Relaxed structures from a DFT study of CH2C(O)O adsorbed on Ru(10-11)

They can include metastable forms and reference structures, such as a clean host or a free molecule. Learned potentials proposed many of the starting structures, and made any amorphous part.

A slab (C2H2O2Ru56), relaxed in rev-vdW-DF2 with the first 28 atoms held:
62
Lattice="9.7555 0 0 -4.8777 9.4871 0 0 0 22.5" pbc="T T F"
Ru 3.493 0 6
Ru 8.371 1.355 6
Ru 3.493 2.711 6
Ru -1.385 4.066 6
Ru 3.493 5.421 6
Ru -1.385 6.777 6
Ru 3.493 8.132 6
Ru 0.866 0 6.343
Ru 5.743 1.355 6.343
Ru 0.866 2.711 6.343
Ru 5.744 4.066 6.343
Ru 0.866 5.421 6.343
Ru 5.744 6.777 6.343
Ru 0.866 8.132 6.343
Ru 7.241 0 8.058
Ru 2.363 1.355 8.058
Ru 7.241 2.711 8.058
Ru 2.363 4.066 8.058
Ru -2.515 5.421 8.058
Ru 2.363 6.777 8.058
Ru -2.515 8.132 8.058
Ru 4.614 0 8.401
Ru -0.264 1.355 8.401
Ru 4.614 2.711 8.401
Ru -0.264 4.066 8.401
Ru 4.614 5.421 8.401
Ru -0.264 6.777 8.401
Ru 4.614 8.132 8.401
Ru 1.214 0.007 10.149
Ru 6.1 1.367 10.149
Ru 6.106 4.078 10.138
Ru 6.112 6.779 10.138
Ru 1.221 2.721 10.153
Ru 1.223 5.425 10.168
Ru 1.222 8.136 10.154
Ru 3.466 1.365 10.477
Ru 8.35 2.722 10.486
Ru 3.468 4.071 10.489
Ru -1.406 5.438 10.491
Ru 3.481 6.784 10.478
Ru -1.401 8.118 10.507
Ru 3.467 9.486 10.481
Ru 5.003 0.025 12.134
Ru 0.131 1.348 12.138
Ru 5.037 2.718 12.143
Ru 5.036 5.425 12.134
Ru 5.03 8.135 12.135
Ru 0.133 4.053 12.16
Ru 0.175 6.773 12.176
Ru 2.339 0.033 12.417
Ru 7.221 1.343 12.42
Ru 2.365 2.695 12.42
Ru 2.411 5.399 12.447
Ru 2.389 8.186 12.42
Ru 7.199 4.022 12.514
Ru -2.53 6.845 12.525
O -0.983 4.463 13.932
C -0.892 5.785 14.219
C 0.42 6.39 14.319
O -1.986 6.427 14.472
H 1.222 5.689 14.616
H 0.449 7.337 14.865

A slab (C2H2O2Ru56), relaxed in rev-vdW-DF2 with the first 28 atoms held:
62
Lattice="9.7555 0 0 -4.8777 9.4871 0 0 0 22.5" pbc="T T F"
Ru 3.493 0 6
Ru 8.371 1.355 6
Ru 3.493 2.711 6
Ru -1.385 4.066 6
Ru 3.493 5.421 6
Ru -1.385 6.777 6
Ru 3.493 8.132 6
Ru 0.866 0 6.343
Ru 5.743 1.355 6.343
Ru 0.866 2.711 6.343
Ru 5.744 4.066 6.343
Ru 0.866 5.421 6.343
Ru 5.744 6.777 6.343
Ru 0.866 8.132 6.343
Ru 7.241 0 8.058
Ru 2.363 1.355 8.058
Ru 7.241 2.711 8.058
Ru 2.363 4.066 8.058
Ru -2.515 5.421 8.058
Ru 2.363 6.777 8.058
Ru -2.515 8.132 8.058
Ru 4.614 0 8.401
Ru -0.264 1.355 8.401
Ru 4.614 2.711 8.401
Ru -0.264 4.066 8.401
Ru 4.614 5.421 8.401
Ru -0.264 6.777 8.401
Ru 4.614 8.132 8.401
Ru 6.11 4.084 10.147
Ru 6.112 6.775 10.146
Ru 1.216 0.005 10.151
Ru 6.096 1.367 10.151
Ru 1.224 2.72 10.151
Ru 1.226 5.429 10.189
Ru 1.223 8.138 10.152
Ru 3.466 1.368 10.482
Ru 8.343 2.712 10.474
Ru 3.47 4.075 10.485
Ru -1.411 5.428 10.467
Ru 3.469 6.779 10.488
Ru -1.413 8.145 10.477
Ru 3.462 9.485 10.481
Ru 4.999 0.03 12.133
Ru 0.121 1.336 12.128
Ru 5.033 2.737 12.143
Ru 0.121 4.02 12.123
Ru 5.018 5.425 12.15
Ru 0.12 6.834 12.122
Ru 5.036 8.119 12.144
Ru 2.336 0.026 12.421
Ru 7.215 1.343 12.42
Ru 2.371 2.673 12.42
Ru 2.369 8.183 12.42
Ru 7.209 4.056 12.529
Ru -2.543 6.804 12.523
Ru 2.358 5.427 12.555
O -0.875 4.284 14.006
O -0.872 6.572 14.01
C -0.215 5.428 14.128
C 1.213 5.426 14.48
H 1.523 4.507 14.992
H 1.522 6.34 15

A slab (C2H2O2Ru56), relaxed in rev-vdW-DF2 with the first 28 atoms held:
62
Lattice="9.7555 0 0 -4.8777 9.4871 0 0 0 22.5" pbc="T T F"
Ru 3.493 0 6
Ru 8.371 1.355 6
Ru 3.493 2.711 6
Ru -1.385 4.066 6
Ru 3.493 5.421 6
Ru -1.385 6.777 6
Ru 3.493 8.132 6
Ru 0.866 0 6.343
Ru 5.743 1.355 6.343
Ru 0.866 2.711 6.343
Ru 5.744 4.066 6.343
Ru 0.866 5.421 6.343
Ru 5.744 6.777 6.343
Ru 0.866 8.132 6.343
Ru 7.241 0 8.058
Ru 2.363 1.355 8.058
Ru 7.241 2.711 8.058
Ru 2.363 4.066 8.058
Ru -2.515 5.421 8.058
Ru 2.363 6.777 8.058
Ru -2.515 8.132 8.058
Ru 4.614 0 8.401
Ru -0.264 1.355 8.401
Ru 4.614 2.711 8.401
Ru -0.264 4.066 8.401
Ru 4.614 5.421 8.401
Ru -0.264 6.777 8.401
Ru 4.614 8.132 8.401
Ru 1.222 0.003 10.143
Ru 6.098 1.364 10.148
Ru 1.221 2.718 10.148
Ru 6.1 4.08 10.146
Ru 6.101 6.785 10.143
Ru 1.231 5.426 10.173
Ru 1.231 8.142 10.172
Ru 8.347 0 10.491
Ru 3.474 1.367 10.478
Ru 8.349 2.713 10.477
Ru 3.472 4.077 10.49
Ru -1.373 5.442 10.492
Ru 3.443 6.782 10.515
Ru -1.372 8.125 10.49
Ru 4.998 0.043 12.133
Ru 0.131 1.347 12.14
Ru 5.005 2.73 12.144
Ru 0.121 4.034 12.132
Ru 5.027 5.423 12.141
Ru 5.026 8.143 12.139
Ru 0.097 6.782 12.207
Ru 2.342 0.008 12.415
Ru 7.218 1.398 12.416
Ru 2.341 2.684 12.419
Ru 7.22 4.072 12.416
Ru -2.555 6.786 12.412
Ru 2.415 5.365 12.499
Ru 2.413 8.201 12.499
C 0.065 6.791 14.399
O 2.179 5.654 14.484
C 1.515 6.788 14.451
O 2.183 7.919 14.485
H -0.401 5.874 14.773
H -0.395 7.712 14.77

A slab (C2H2O2Ru56), relaxed in rev-vdW-DF2 with the first 28 atoms held:
62
Lattice="9.7555 0 0 -4.8777 9.4871 0 0 0 22.5" pbc="T T F"
Ru 3.493 0 6
Ru 8.371 1.355 6
Ru 3.493 2.711 6
Ru -1.385 4.066 6
Ru 3.493 5.421 6
Ru -1.385 6.777 6
Ru 3.493 8.132 6
Ru 0.866 0 6.343
Ru 5.743 1.355 6.343
Ru 0.866 2.711 6.343
Ru 5.744 4.066 6.343
Ru 0.866 5.421 6.343
Ru 5.744 6.777 6.343
Ru 0.866 8.132 6.343
Ru 7.241 0 8.058
Ru 2.363 1.355 8.058
Ru 7.241 2.711 8.058
Ru 2.363 4.066 8.058
Ru -2.515 5.421 8.058
Ru 2.363 6.777 8.058
Ru -2.515 8.132 8.058
Ru 4.614 0 8.401
Ru -0.264 1.355 8.401
Ru 4.614 2.711 8.401
Ru -0.264 4.066 8.401
Ru 4.614 5.421 8.401
Ru -0.264 6.777 8.401
Ru 4.614 8.132 8.401
Ru 6.093 1.362 10.147
Ru 1.218 2.72 10.149
Ru 1.223 0.004 10.158
Ru 6.098 4.077 10.161
Ru 1.232 5.427 10.153
Ru 6.091 6.783 10.161
Ru 1.234 8.141 10.15
Ru 3.466 1.36 10.483
Ru 8.345 2.717 10.48
Ru 3.485 4.09 10.498
Ru -1.41 5.428 10.476
Ru 3.492 6.78 10.484
Ru -1.409 8.135 10.476
Ru 3.484 9.481 10.495
Ru 5.019 0.002 12.131
Ru 0.132 1.38 12.137
Ru 5.013 2.696 12.138
Ru 0.143 4.072 12.133
Ru 0.119 6.78 12.126
Ru 5.002 5.403 12.181
Ru 5.01 8.172 12.191
Ru 2.383 0.044 12.428
Ru 7.219 1.363 12.417
Ru 2.344 2.717 12.42
Ru 7.263 4.044 12.425
Ru -2.465 6.77 12.424
Ru 2.316 5.372 12.488
Ru 2.322 8.205 12.486
O 2.918 6.812 13.97
O 4.875 5.671 14.243
C 4.271 6.816 14.163
C 4.943 8.071 14.383
H 4.327 8.893 14.757
H -3.839 7.979 14.873

A slab (C2H2O2Ru56), relaxed in rev-vdW-DF2 with the first 28 atoms held:
62
Lattice="9.7555 0 0 -4.8777 9.4871 0 0 0 22.5" pbc="T T F"
Ru 3.493 0 6
Ru 8.371 1.355 6
Ru 3.493 2.711 6
Ru -1.385 4.066 6
Ru 3.493 5.421 6
Ru -1.385 6.777 6
Ru 3.493 8.132 6
Ru 0.866 0 6.343
Ru 5.743 1.355 6.343
Ru 0.866 2.711 6.343
Ru 5.744 4.066 6.343
Ru 0.866 5.421 6.343
Ru 5.744 6.777 6.343
Ru 0.866 8.132 6.343
Ru 7.241 0 8.058
Ru 2.363 1.355 8.058
Ru 7.241 2.711 8.058
Ru 2.363 4.066 8.058
Ru -2.515 5.421 8.058
Ru 2.363 6.777 8.058
Ru -2.515 8.132 8.058
Ru 4.614 0 8.401
Ru -0.264 1.355 8.401
Ru 4.614 2.711 8.401
Ru -0.264 4.066 8.401
Ru 4.614 5.421 8.401
Ru -0.264 6.777 8.401
Ru 4.614 8.132 8.401
Ru 6.091 1.361 10.148
Ru 1.228 5.435 10.131
Ru 1.214 8.136 10.113
Ru 1.223 0.001 10.16
Ru 1.224 2.724 10.151
Ru 6.1 4.075 10.153
Ru 6.097 6.784 10.174
Ru 3.467 1.358 10.478
Ru 8.346 2.716 10.478
Ru 3.475 4.08 10.487
Ru -1.414 5.423 10.482
Ru 3.469 6.798 10.502
Ru -1.4 8.137 10.479
Ru 3.488 9.464 10.514
Ru 0.127 1.382 12.135
Ru 5.01 2.703 12.137
Ru 0.163 4.078 12.141
Ru 0.153 6.785 12.13
Ru 0.155 9.485 12.136
Ru 5.018 5.402 12.168
Ru 5.04 8.144 12.185
Ru 2.397 0.044 12.423
Ru 7.219 1.384 12.415
Ru 2.347 2.698 12.423
Ru 7.247 4.049 12.422
Ru -2.466 6.765 12.448
Ru 2.322 5.397 12.509
Ru 2.328 8.181 12.534
O 3.866 5.828 13.941
C 3.946 7.146 14.249
O 5.122 7.707 14.223
C 2.763 7.849 14.648
H 1.96 7.245 15.076
H 2.943 8.81 15.135
